Relaxed structures from a DFT study of an adlayer of CHC on Al-terminated θ-CuAl2(001)

They can include metastable forms and reference structures, such as a clean host or a free molecule. Learned potentials proposed many of the starting structures, and made any amorphous part.

A slab (Al64C12Cu24H6), relaxed in rev-vdW-DF2 with the first 48 atoms held:
106
Lattice="12.0884 0 0 0 12.0884 0 0 0 25" pbc="T T F"
Al 3.979 0.957 6
Al 10.023 0.957 6
Al 0.957 2.065 6
Al 7.001 2.065 6
Al 5.088 3.979 6
Al 11.132 3.979 6
Al 2.065 5.088 6
Al 8.11 5.088 6
Al 3.979 7.001 6
Al 10.023 7.001 6
Al 0.957 8.11 6
Al 7.001 8.11 6
Al 5.088 10.023 6
Al 11.132 10.023 6
Al 2.065 11.132 6
Al 8.11 11.132 6
Cu 0 0 7.218
Cu 6.044 0 7.218
Cu 3.022 3.022 7.218
Cu 9.066 3.022 7.218
Cu 0 6.044 7.218
Cu 6.044 6.044 7.218
Cu 3.022 9.066 7.218
Cu 9.066 9.066 7.218
Al 2.065 0.957 8.435
Al 8.11 0.957 8.435
Al 5.088 2.065 8.435
Al 11.132 2.065 8.435
Al 0.957 3.979 8.435
Al 7.001 3.979 8.435
Al 3.979 5.088 8.435
Al 10.023 5.088 8.435
Al 2.065 7.001 8.435
Al 8.11 7.001 8.435
Al 5.088 8.11 8.435
Al 11.132 8.11 8.435
Al 0.957 10.023 8.435
Al 7.001 10.023 8.435
Al 3.979 11.132 8.435
Al 10.023 11.132 8.435
Cu 0 0 9.653
Cu 6.044 0 9.653
Cu 3.022 3.022 9.653
Cu 9.066 3.022 9.653
Cu 0 6.044 9.653
Cu 6.044 6.044 9.653
Cu 3.022 9.066 9.653
Cu 9.066 9.066 9.653
Al 5.092 3.948 10.702
Al 11.136 3.948 10.702
Al 0.888 8.139 10.716
Al 6.932 8.139 10.716
Al 2.153 11.14 10.723
Al 8.198 11.14 10.723
Al 4.109 0.999 10.837
Al 10.154 0.999 10.837
Al 3.929 6.951 10.843
Al 9.973 6.951 10.843
Al 0.928 2.085 10.872
Al 6.972 2.085 10.872
Al 1.98 5.006 10.901
Al 8.024 5.005 10.901
Al 5.043 10.066 10.884
Al 11.087 10.065 10.883
Cu 5.957 5.925 12.069
Cu 12.001 5.926 12.069
Cu 3.056 8.98 12.148
Cu 9.1 8.98 12.148
Cu 3.098 2.912 12.153
Cu 9.143 2.912 12.152
Cu 0.136 11.973 12.159
Cu 6.181 11.974 12.159
Al 2.514 0.488 12.949
Al 8.559 0.488 12.949
C 1.13 1.905 12.87
C 7.173 1.904 12.87
Al 3.9 5.034 12.975
Al 9.945 5.034 12.975
Al 0.897 9.793 13.045
Al 6.94 9.793 13.045
Al 1.655 7.219 13.164
Al 7.699 7.218 13.164
Al 4.856 7.668 13.595
Al 10.9 7.668 13.595
Al 4.437 10.389 13.63
Al 10.481 10.388 13.63
Al 1.262 4.515 13.665
Al 7.306 4.514 13.664
Al 4.656 2.403 13.978
Al 10.7 2.403 13.978
C 0.608 2.65 14.031
C 6.652 2.649 14.03
C 2.57 5.917 14.337
C 8.614 5.916 14.337
C 3.781 12.063 14.416
C 9.825 12.062 14.416
C 3.87 6.27 14.752
C 9.914 6.27 14.752
H 0.976 2.297 15.015
H 7.019 2.296 15.015
C 4.217 0.946 15.245
C 10.262 0.946 15.245
H 4.386 5.729 15.569
H 10.431 5.729 15.569
H 4.775 0.733 16.172
H 10.821 0.732 16.171

A slab (Al64C12Cu24H6), relaxed in rev-vdW-DF2 with the first 48 atoms held:
106
Lattice="12.0884 0 0 0 12.0884 0 0 0 25" pbc="T T F"
Al 3.979 0.957 6
Al 10.023 0.957 6
Al 0.957 2.065 6
Al 7.001 2.065 6
Al 5.088 3.979 6
Al 11.132 3.979 6
Al 2.065 5.088 6
Al 8.11 5.088 6
Al 3.979 7.001 6
Al 10.023 7.001 6
Al 0.957 8.11 6
Al 7.001 8.11 6
Al 5.088 10.023 6
Al 11.132 10.023 6
Al 2.065 11.132 6
Al 8.11 11.132 6
Cu 0 0 7.218
Cu 6.044 0 7.218
Cu 3.022 3.022 7.218
Cu 9.066 3.022 7.218
Cu 0 6.044 7.218
Cu 6.044 6.044 7.218
Cu 3.022 9.066 7.218
Cu 9.066 9.066 7.218
Al 2.065 0.957 8.435
Al 8.11 0.957 8.435
Al 5.088 2.065 8.435
Al 11.132 2.065 8.435
Al 0.957 3.979 8.435
Al 7.001 3.979 8.435
Al 3.979 5.088 8.435
Al 10.023 5.088 8.435
Al 2.065 7.001 8.435
Al 8.11 7.001 8.435
Al 5.088 8.11 8.435
Al 11.132 8.11 8.435
Al 0.957 10.023 8.435
Al 7.001 10.023 8.435
Al 3.979 11.132 8.435
Al 10.023 11.132 8.435
Cu 0 0 9.653
Cu 6.044 0 9.653
Cu 3.022 3.022 9.653
Cu 9.066 3.022 9.653
Cu 0 6.044 9.653
Cu 6.044 6.044 9.653
Cu 3.022 9.066 9.653
Cu 9.066 9.066 9.653
Al 0.953 2.084 10.734
Al 6.939 2.109 10.733
Al 5.21 9.942 10.67
Al 10.057 0.955 10.844
Al 5.051 4.012 10.808
Al 11.128 3.957 10.768
Al 2.114 5.138 10.78
Al 8.124 5.092 10.754
Al 11.075 10.084 10.754
Al 2.09 11.195 10.809
Al 4.047 1.008 10.878
Al 10.079 6.955 10.884
Al 7.114 8.032 10.896
Al 8.165 11.081 10.875
Al 3.996 7.011 10.978
Al 0.914 8.199 10.96
Cu 0.033 0.033 12.059
Cu 3.035 3.04 12.109
Cu 9.095 3.037 12.07
Cu 0.041 5.915 12.063
Cu 6.076 5.961 12.13
Cu 9.186 8.963 12.179
Cu 2.991 9.193 12.168
Cu 6.222 12.047 12.153
Al 4.065 11.25 12.931
Al 8.233 1.01 12.977
Al 6.911 3.737 13.049
C 4.453 7.016 13.02
Al 5.44 8.72 13.036
Al 0.803 3.835 13.051
C 1.133 8.456 13.062
Al 1.729 1.341 13.227
Al 8.287 6.354 13.201
Al 2.069 6.703 13.247
Al 10.321 4.765 13.393
Al 11.105 7.752 13.438
Al 10.824 10.518 13.406
Al 4.937 1.827 13.521
Al 10.98 1.868 13.497
Al 4.357 4.555 13.453
C 7.871 8.242 13.517
Al 1.511 10.753 13.575
Al 7.765 10.587 13.76
C 3.765 6.305 14.146
C 0.303 9.255 14.079
C 2.735 0.039 14.332
C 9.408 11.586 14.342
C 6.958 8.932 14.373
C 9.623 0.85 14.629
C 4.041 0.413 14.71
H 0.44 8.98 15.139
H 8.87 1.413 15.231
H 3.962 6.628 15.177
C 10.892 6.855 15.176
H 6.657 8.499 15.339
H 4.598 11.951 15.491
C 10.889 6.295 16.268
H 10.861 5.79 17.214

A slab (Al64C16Cu24H8), relaxed in rev-vdW-DF2 with the first 48 atoms held:
112
Lattice="12.0884 0 0 0 12.0884 0 0 0 25" pbc="T T F"
Al 3.979 0.957 6
Al 10.023 0.957 6
Al 0.957 2.065 6
Al 7.001 2.065 6
Al 5.088 3.979 6
Al 11.132 3.979 6
Al 2.065 5.088 6
Al 8.11 5.088 6
Al 3.979 7.001 6
Al 10.023 7.001 6
Al 0.957 8.11 6
Al 7.001 8.11 6
Al 5.088 10.023 6
Al 11.132 10.023 6
Al 2.065 11.132 6
Al 8.11 11.132 6
Cu 0 0 7.218
Cu 6.044 0 7.218
Cu 3.022 3.022 7.218
Cu 9.066 3.022 7.218
Cu 0 6.044 7.218
Cu 6.044 6.044 7.218
Cu 3.022 9.066 7.218
Cu 9.066 9.066 7.218
Al 2.065 0.957 8.435
Al 8.11 0.957 8.435
Al 5.088 2.065 8.435
Al 11.132 2.065 8.435
Al 0.957 3.979 8.435
Al 7.001 3.979 8.435
Al 3.979 5.088 8.435
Al 10.023 5.088 8.435
Al 2.065 7.001 8.435
Al 8.11 7.001 8.435
Al 5.088 8.11 8.435
Al 11.132 8.11 8.435
Al 0.957 10.023 8.435
Al 7.001 10.023 8.435
Al 3.979 11.132 8.435
Al 10.023 11.132 8.435
Cu 0 0 9.653
Cu 6.044 0 9.653
Cu 3.022 3.022 9.653
Cu 9.066 3.022 9.653
Cu 0 6.044 9.653
Cu 6.044 6.044 9.653
Cu 3.022 9.066 9.653
Cu 9.066 9.066 9.653
Al 4.994 3.991 10.745
Al 11.13 4.062 10.727
Al 2.133 5.077 10.745
Al 11.058 10.012 10.723
Al 4.002 0.887 10.79
Al 10.17 0.941 10.838
Al 8.148 4.978 10.777
Al 10.069 6.899 10.788
Al 4.109 6.96 10.822
Al 5.08 10.114 10.757
Al 2.079 11.023 10.794
Al 8.199 11.108 10.78
Al 0.9 2.115 10.918
Al 6.967 2.161 10.924
Al 0.932 8.179 10.917
Al 6.927 8.155 10.944
Cu 9.42 2.957 12.084
Cu 6.176 5.7 12.052
Cu 0.194 5.871 12.106
Cu 9.255 8.792 12.139
Cu 3.391 8.942 12.133
Cu 0.073 11.773 12.092
Cu 6.244 11.935 12.139
Cu 3.251 2.821 12.21
Al 2.208 0.619 12.913
Al 8.497 0.781 12.944
C 1.208 2.331 12.946
Al 8.259 6.644 12.938
Al 2.409 6.796 12.939
C 6.82 1.838 12.965
C 0.809 7.945 12.957
C 7.204 8.324 13.008
Al 10.803 10.24 13.437
Al 7.769 4.105 13.536
Al 4.847 4.229 13.464
Al 1.701 4.305 13.5
Al 10.937 4.329 13.461
Al 1.674 10.167 13.514
Al 7.746 10.312 13.534
Al 4.874 10.367 13.481
Al 4.856 1.36 13.607
Al 11.106 1.372 13.585
Al 5.09 7.405 13.554
Al 10.908 7.403 13.567
C 6.306 2.787 14.084
C 0.293 2.89 14.077
C 0.219 8.849 14.063
C 6.315 8.952 14.126
C 3.095 5.444 14.28
C 9.052 5.386 14.306
C 9.304 11.316 14.315
C 2.975 11.442 14.284
C 9.638 0.54 14.727
C 10.24 5.943 14.816
C 4.289 5.978 14.795
C 4.163 11.975 14.827
H 6.536 2.492 15.127
H 0.601 2.664 15.115
H 0.45 8.565 15.108
H 6.591 8.706 15.169
H 8.985 1.097 15.432
H 4.757 5.58 15.721
H 10.655 5.632 15.797
H 4.551 11.642 15.811

A slab (Al64C16Cu24H8), relaxed in rev-vdW-DF2 with the first 48 atoms held:
112
Lattice="12.0884 0 0 0 12.0884 0 0 0 25" pbc="T T F"
Al 3.979 0.957 6
Al 10.023 0.957 6
Al 0.957 2.065 6
Al 7.001 2.065 6
Al 5.088 3.979 6
Al 11.132 3.979 6
Al 2.065 5.088 6
Al 8.11 5.088 6
Al 3.979 7.001 6
Al 10.023 7.001 6
Al 0.957 8.11 6
Al 7.001 8.11 6
Al 5.088 10.023 6
Al 11.132 10.023 6
Al 2.065 11.132 6
Al 8.11 11.132 6
Cu 0 0 7.218
Cu 6.044 0 7.218
Cu 3.022 3.022 7.218
Cu 9.066 3.022 7.218
Cu 0 6.044 7.218
Cu 6.044 6.044 7.218
Cu 3.022 9.066 7.218
Cu 9.066 9.066 7.218
Al 2.065 0.957 8.435
Al 8.11 0.957 8.435
Al 5.088 2.065 8.435
Al 11.132 2.065 8.435
Al 0.957 3.979 8.435
Al 7.001 3.979 8.435
Al 3.979 5.088 8.435
Al 10.023 5.088 8.435
Al 2.065 7.001 8.435
Al 8.11 7.001 8.435
Al 5.088 8.11 8.435
Al 11.132 8.11 8.435
Al 0.957 10.023 8.435
Al 7.001 10.023 8.435
Al 3.979 11.132 8.435
Al 10.023 11.132 8.435
Cu 0 0 9.653
Cu 6.044 0 9.653
Cu 3.022 3.022 9.653
Cu 9.066 3.022 9.653
Cu 0 6.044 9.653
Cu 6.044 6.044 9.653
Cu 3.022 9.066 9.653
Cu 9.066 9.066 9.653
Al 5.039 4.027 10.732
Al 11.083 4.027 10.732
Al 5.039 10.072 10.732
Al 11.083 10.072 10.732
Al 4.08 0.904 10.827
Al 10.125 0.905 10.828
Al 2.138 5.042 10.765
Al 8.182 5.041 10.766
Al 4.082 6.949 10.829
Al 10.124 6.949 10.827
Al 2.137 11.085 10.766
Al 8.182 11.086 10.765
Al 0.906 2.144 10.961
Al 6.949 2.144 10.961
Al 0.905 8.188 10.961
Al 6.95 8.188 10.961
Cu 0.177 5.781 12.069
Cu 6.222 5.781 12.069
Cu 0.178 11.825 12.07
Cu 6.222 11.824 12.069
Cu 3.334 2.863 12.154
Cu 9.378 2.862 12.155
Cu 3.333 8.907 12.155
Cu 9.378 8.908 12.155
Al 2.327 0.689 12.954
Al 8.37 0.689 12.954
C 0.982 2.123 13.034
C 7.026 2.123 13.034
Al 2.326 6.733 12.953
Al 8.37 6.734 12.953
C 0.98 8.166 13.033
C 7.026 8.169 13.033
Al 1.712 4.212 13.511
Al 7.756 4.212 13.51
Al 4.848 4.313 13.468
Al 10.893 4.313 13.468
Al 1.713 10.256 13.512
Al 7.756 10.256 13.511
Al 4.848 10.358 13.468
Al 10.892 10.358 13.469
Al 4.999 1.37 13.568
Al 11.042 1.369 13.569
Al 4.999 7.414 13.569
Al 11.042 7.415 13.568
C 0.24 2.903 14.134
C 6.284 2.904 14.133
C 0.24 8.948 14.133
C 6.283 8.948 14.133
C 3.06 5.419 14.293
C 9.104 5.42 14.292
C 3.061 11.463 14.295
C 9.104 11.463 14.294
C 4.241 5.98 14.82
C 10.286 5.98 14.82
C 4.242 12.025 14.821
C 10.285 12.024 14.822
H 0.488 2.648 15.182
H 6.532 2.65 15.181
H 0.488 8.691 15.181
H 6.531 8.692 15.181
H 4.664 5.647 15.79
H 10.71 5.644 15.788
H 4.67 11.688 15.787
H 10.711 11.689 15.79

A slab (Al64C16Cu24H8), relaxed in rev-vdW-DF2 with the first 48 atoms held:
112
Lattice="12.0884 0 0 0 12.0884 0 0 0 25" pbc="T T F"
Al 3.979 0.957 6
Al 10.023 0.957 6
Al 0.957 2.065 6
Al 7.001 2.065 6
Al 5.088 3.979 6
Al 11.132 3.979 6
Al 2.065 5.088 6
Al 8.11 5.088 6
Al 3.979 7.001 6
Al 10.023 7.001 6
Al 0.957 8.11 6
Al 7.001 8.11 6
Al 5.088 10.023 6
Al 11.132 10.023 6
Al 2.065 11.132 6
Al 8.11 11.132 6
Cu 0 0 7.218
Cu 6.044 0 7.218
Cu 3.022 3.022 7.218
Cu 9.066 3.022 7.218
Cu 0 6.044 7.218
Cu 6.044 6.044 7.218
Cu 3.022 9.066 7.218
Cu 9.066 9.066 7.218
Al 2.065 0.957 8.435
Al 8.11 0.957 8.435
Al 5.088 2.065 8.435
Al 11.132 2.065 8.435
Al 0.957 3.979 8.435
Al 7.001 3.979 8.435
Al 3.979 5.088 8.435
Al 10.023 5.088 8.435
Al 2.065 7.001 8.435
Al 8.11 7.001 8.435
Al 5.088 8.11 8.435
Al 11.132 8.11 8.435
Al 0.957 10.023 8.435
Al 7.001 10.023 8.435
Al 3.979 11.132 8.435
Al 10.023 11.132 8.435
Cu 0 0 9.653
Cu 6.044 0 9.653
Cu 3.022 3.022 9.653
Cu 9.066 3.022 9.653
Cu 0 6.044 9.653
Cu 6.044 6.044 9.653
Cu 3.022 9.066 9.653
Cu 9.066 9.066 9.653
Al 4.987 3.972 10.746
Al 11.136 4.069 10.743
Al 11.059 9.998 10.726
Al 5.097 10.116 10.74
Al 8.206 11.132 10.748
Al 3.989 0.864 10.773
Al 10.181 0.946 10.841
Al 8.106 4.955 10.791
Al 2.171 5.079 10.769
Al 10.037 6.88 10.762
Al 4.123 6.998 10.804
Al 2.067 11.002 10.801
Al 0.896 2.108 10.918
Al 6.962 2.152 10.925
Al 6.938 8.148 10.923
Al 0.938 8.166 10.92
Cu 9.402 2.954 12.079
Cu 6.118 5.681 12.082
Cu 9.278 8.772 12.147
Cu 3.384 8.995 12.081
Cu 0.067 11.75 12.093
Cu 6.25 11.914 12.143
Cu 3.233 2.777 12.182
Cu 0.26 5.846 12.168
Al 2.198 0.594 12.914
Al 8.486 0.767 12.933
C 1.19 2.304 12.948
Al 8.226 6.631 12.912
Al 2.47 6.851 12.922
C 6.82 1.84 12.964
C 0.794 7.893 12.957
C 7.286 8.388 12.953
Al 10.82 10.216 13.447
Al 7.744 4.099 13.537
Al 4.793 4.178 13.483
Al 10.926 4.298 13.464
Al 1.698 10.138 13.527
Al 4.877 10.326 13.475
Al 7.7 10.31 13.544
Al 4.855 1.345 13.591
Al 11.086 1.325 13.58
Al 1.695 4.233 13.578
Al 5.013 7.349 13.561
Al 10.908 7.394 13.556
C 0.254 2.835 14.076
C 6.292 2.774 14.088
C 0.24 8.824 14.065
C 6.303 8.85 14.085
C 9.032 5.389 14.288
C 3.716 6.066 14.302
C 9.286 11.267 14.312
C 2.986 11.429 14.288
C 9.615 0.497 14.713
C 3.157 4.88 14.821
C 10.228 5.931 14.793
C 4.175 11.964 14.818
H 6.527 2.477 15.129
H 0.556 2.604 15.117
H 0.467 8.533 15.11
H 6.617 8.629 15.124
H 8.95 1.055 15.406
H 3.475 4.468 15.8
H 10.647 5.613 15.77
H 4.579 11.63 15.796

A slab (Al64C16Cu24H8), relaxed in rev-vdW-DF2 with the first 48 atoms held:
112
Lattice="12.0884 0 0 0 12.0884 0 0 0 25" pbc="T T F"
Al 3.979 0.957 6
Al 10.023 0.957 6
Al 0.957 2.065 6
Al 7.001 2.065 6
Al 5.088 3.979 6
Al 11.132 3.979 6
Al 2.065 5.088 6
Al 8.11 5.088 6
Al 3.979 7.001 6
Al 10.023 7.001 6
Al 0.957 8.11 6
Al 7.001 8.11 6
Al 5.088 10.023 6
Al 11.132 10.023 6
Al 2.065 11.132 6
Al 8.11 11.132 6
Cu 0 0 7.218
Cu 6.044 0 7.218
Cu 3.022 3.022 7.218
Cu 9.066 3.022 7.218
Cu 0 6.044 7.218
Cu 6.044 6.044 7.218
Cu 3.022 9.066 7.218
Cu 9.066 9.066 7.218
Al 2.065 0.957 8.435
Al 8.11 0.957 8.435
Al 5.088 2.065 8.435
Al 11.132 2.065 8.435
Al 0.957 3.979 8.435
Al 7.001 3.979 8.435
Al 3.979 5.088 8.435
Al 10.023 5.088 8.435
Al 2.065 7.001 8.435
Al 8.11 7.001 8.435
Al 5.088 8.11 8.435
Al 11.132 8.11 8.435
Al 0.957 10.023 8.435
Al 7.001 10.023 8.435
Al 3.979 11.132 8.435
Al 10.023 11.132 8.435
Cu 0 0 9.653
Cu 6.044 0 9.653
Cu 3.022 3.022 9.653
Cu 9.066 3.022 9.653
Cu 0 6.044 9.653
Cu 6.044 6.044 9.653
Cu 3.022 9.066 9.653
Cu 9.066 9.066 9.653
Al 11.089 4.014 10.713
Al 2.155 5.121 10.717
Al 5.121 10.082 10.739
Al 11.03 10.064 10.728
Al 7.012 2.094 10.822
Al 10.005 6.851 10.789
Al 4.094 7.032 10.826
Al 2.175 11.145 10.758
Al 8.226 11.095 10.772
Al 10.196 0.941 10.889
Al 0.909 2.121 10.915
Al 5.07 3.965 10.854
Al 7.984 4.878 10.932
Al 0.893 8.225 10.868
Al 4.193 1.039 10.979
Al 6.959 8.134 10.981
Cu 0.174 5.833 12.032
Cu 9.277 2.91 12.137
Cu 3.114 3.05 12.136
Cu 5.999 5.893 12.086
Cu 9.222 8.777 12.145
Cu 3.345 9.025 12.13
Cu 0.155 11.858 12.086
Cu 6.302 11.983 12.105
Al 2.382 0.713 12.918
Al 2.312 6.864 12.88
C 0.91 8.226 12.92
Al 8.346 0.831 12.991
C 1.266 2.345 12.957
Al 8.225 6.464 13.085
C 7.269 8.233 13.056
Al 10.978 4.293 13.398
Al 10.995 7.572 13.395
Al 10.806 10.344 13.398
Al 4.907 10.402 13.448
Al 1.671 10.313 13.5
Al 7.762 10.313 13.508
Al 11.079 1.352 13.605
Al 1.616 4.395 13.568
Al 4.506 4.542 13.581
Al 4.947 7.514 13.658
Al 5.212 1.303 13.819
C 0.225 9.01 14.044
C 0.301 2.863 14.052
C 6.357 8.945 14.103
Al 8.427 3.718 14.253
C 9.29 11.354 14.268
C 3.051 11.474 14.274
C 9.397 5.416 14.442
C 2.872 5.66 14.359
C 5.551 3.108 14.534
C 10.559 6.139 14.709
C 9.604 0.555 14.756
C 4.241 11.926 14.879
C 6.628 3.77 15.013
C 3.97 6.29 14.971
H 0.581 2.641 15.101
H 0.438 8.681 15.078
H 6.606 8.758 15.166
H 6.499 4.79 15.442
H 8.98 1.051 15.529
H 11.253 5.809 15.512
H 4.564 11.518 15.86
H 4.3 6.005 15.989

A slab (Al64C18Cu24H9), relaxed in rev-vdW-DF2 with the first 48 atoms held:
115
Lattice="12.0884 0 0 0 12.0884 0 0 0 25" pbc="T T F"
Al 3.979 0.957 6
Al 10.023 0.957 6
Al 0.957 2.065 6
Al 7.001 2.065 6
Al 5.088 3.979 6
Al 11.132 3.979 6
Al 2.065 5.088 6
Al 8.11 5.088 6
Al 3.979 7.001 6
Al 10.023 7.001 6
Al 0.957 8.11 6
Al 7.001 8.11 6
Al 5.088 10.023 6
Al 11.132 10.023 6
Al 2.065 11.132 6
Al 8.11 11.132 6
Cu 0 0 7.218
Cu 6.044 0 7.218
Cu 3.022 3.022 7.218
Cu 9.066 3.022 7.218
Cu 0 6.044 7.218
Cu 6.044 6.044 7.218
Cu 3.022 9.066 7.218
Cu 9.066 9.066 7.218
Al 2.065 0.957 8.435
Al 8.11 0.957 8.435
Al 5.088 2.065 8.435
Al 11.132 2.065 8.435
Al 0.957 3.979 8.435
Al 7.001 3.979 8.435
Al 3.979 5.088 8.435
Al 10.023 5.088 8.435
Al 2.065 7.001 8.435
Al 8.11 7.001 8.435
Al 5.088 8.11 8.435
Al 11.132 8.11 8.435
Al 0.957 10.023 8.435
Al 7.001 10.023 8.435
Al 3.979 11.132 8.435
Al 10.023 11.132 8.435
Cu 0 0 9.653
Cu 6.044 0 9.653
Cu 3.022 3.022 9.653
Cu 9.066 3.022 9.653
Cu 0 6.044 9.653
Cu 6.044 6.044 9.653
Cu 3.022 9.066 9.653
Cu 9.066 9.066 9.653
Al 5.158 3.944 10.668
Al 8.12 5.048 10.75
Al 10.011 6.934 10.705
Al 11.02 10.066 10.737
Al 2.136 11.148 10.747
Al 10.183 0.976 10.84
Al 11.171 3.992 10.757
Al 2.102 5.109 10.78
Al 4.082 7.023 10.848
Al 0.825 8.148 10.769
Al 6.982 8.102 10.805
Al 5.143 10.074 10.837
Al 8.115 11.044 10.821
Al 4.028 0.925 10.948
Al 7.116 2.143 10.915
Al 1.015 1.992 11.081
Cu 9.366 3.047 12.144
Cu 3.094 3.12 12.145
Cu 0.07 5.897 12.11
Cu 6.24 6.096 12.095
Cu 8.993 8.855 12.056
Cu 0.067 11.83 12.125
Cu 3.369 9.07 12.177
Cu 6.212 11.986 12.179
C 0.428 7.863 12.84
Al 8.537 0.592 12.894
C 4.511 0.878 12.947
Al 2.217 7.048 12.915
C 7.625 2.315 13.001
Al 4.276 5.069 13.032
Al 1.207 9.824 13.027
C 1.331 2.33 13.094
Al 5.455 2.601 13.052
Al 10.458 7.323 13.322
Al 7.832 4.759 13.432
Al 10.6 10.237 13.404
Al 10.96 4.256 13.619
Al 1.579 4.443 13.577
Al 4.961 7.695 13.627
Al 7.66 10.261 13.647
Al 11.096 1.38 13.716
Al 4.426 10.678 13.653
Al 7.718 7.522 13.79
Al 1.802 0.54 13.857
C 11.857 8.693 13.983
C 3.727 0.381 14.065
C 0.341 2.912 14.133
C 7.05 3.075 14.13
C 2.816 5.776 14.33
C 8.98 6.133 14.381
C 9.234 11.33 14.381
C 6.42 8.776 14.523
C 9.57 0.545 14.779
C 10.241 5.679 14.807
C 3.994 6.341 14.848
C 5.863 10.016 14.86
H 0.116 8.478 15.007
H 4.021 0.694 15.086
H 0.597 2.722 15.194
H 7.108 2.668 15.151
C 0.888 0.084 15.533
H 8.909 1.117 15.46
H 10.825 6.248 15.565
H 6.35 10.665 15.624
H 4.429 5.98 15.801
C 0.376 11.763 16.569
H 12.003 11.421 17.475

A slab (Al64C18Cu24H9), relaxed in rev-vdW-DF2 with the first 48 atoms held:
115
Lattice="12.0884 0 0 0 12.0884 0 0 0 25" pbc="T T F"
Al 3.979 0.957 6
Al 10.023 0.957 6
Al 0.957 2.065 6
Al 7.001 2.065 6
Al 5.088 3.979 6
Al 11.132 3.979 6
Al 2.065 5.088 6
Al 8.11 5.088 6
Al 3.979 7.001 6
Al 10.023 7.001 6
Al 0.957 8.11 6
Al 7.001 8.11 6
Al 5.088 10.023 6
Al 11.132 10.023 6
Al 2.065 11.132 6
Al 8.11 11.132 6
Cu 0 0 7.218
Cu 6.044 0 7.218
Cu 3.022 3.022 7.218
Cu 9.066 3.022 7.218
Cu 0 6.044 7.218
Cu 6.044 6.044 7.218
Cu 3.022 9.066 7.218
Cu 9.066 9.066 7.218
Al 2.065 0.957 8.435
Al 8.11 0.957 8.435
Al 5.088 2.065 8.435
Al 11.132 2.065 8.435
Al 0.957 3.979 8.435
Al 7.001 3.979 8.435
Al 3.979 5.088 8.435
Al 10.023 5.088 8.435
Al 2.065 7.001 8.435
Al 8.11 7.001 8.435
Al 5.088 8.11 8.435
Al 11.132 8.11 8.435
Al 0.957 10.023 8.435
Al 7.001 10.023 8.435
Al 3.979 11.132 8.435
Al 10.023 11.132 8.435
Cu 0 0 9.653
Cu 6.044 0 9.653
Cu 3.022 3.022 9.653
Cu 9.066 3.022 9.653
Cu 0 6.044 9.653
Cu 6.044 6.044 9.653
Cu 3.022 9.066 9.653
Cu 9.066 9.066 9.653
Al 5.17 3.939 10.654
Al 8.12 5.048 10.742
Al 10.027 6.944 10.701
Al 11.015 10.052 10.711
Al 10.161 0.943 10.849
Al 11.106 4.059 10.773
Al 2.109 5.147 10.763
Al 6.954 8.116 10.776
Al 0.839 8.182 10.846
Al 5.135 10.087 10.839
Al 8.099 11.039 10.847
Al 2.133 11.093 10.807
Al 0.927 2.107 10.902
Al 7.124 2.142 10.932
Al 4.088 7.043 10.86
Al 4.081 0.91 10.958
Cu 8.943 8.838 12.048
Cu 3.134 3.167 12.098
Cu 0.095 5.921 12.122
Cu 6.263 6.117 12.091
Cu 0.06 11.751 12.138
Cu 9.38 3.026 12.162
Cu 3.363 9.096 12.175
Cu 6.181 11.975 12.194
Al 8.52 0.593 12.937
C 1.351 2.411 12.889
C 0.487 7.962 12.913
Al 2.194 0.629 13.019
C 4.562 0.894 13.021
C 7.611 2.318 13.007
Al 4.29 5.103 13.014
Al 2.217 7.063 12.979
Al 5.442 2.642 13.078
Al 10.409 7.234 13.304
Al 1.2 9.884 13.337
Al 7.829 4.757 13.43
Al 10.539 10.215 13.36
Al 11.122 1.354 13.636
Al 10.999 4.23 13.64
Al 1.592 4.452 13.554
Al 4.966 7.694 13.611
Al 7.633 10.266 13.675
Al 7.721 7.512 13.803
C 0.416 2.826 14.05
C 11.691 8.635 13.979
C 3.786 0.318 14.115
C 7.054 3.085 14.142
Al 4.046 10.466 14.127
C 2.839 5.749 14.341
C 8.966 6.102 14.397
C 9.225 11.329 14.385
C 6.417 8.763 14.547
C 9.652 0.521 14.794
C 10.219 5.627 14.838
C 4.016 6.337 14.843
H 11.978 8.434 15.025
C 5.796 9.939 14.957
H 3.799 0.803 15.109
H 0.78 2.592 15.071
C 2.051 9.967 15.143
H 7.116 2.676 15.162
H 9.061 1.097 15.535
H 10.781 6.163 15.632
H 6.322 10.639 15.652
H 4.465 5.99 15.795
C 2.719 9.883 16.175
H 3.254 9.806 17.103
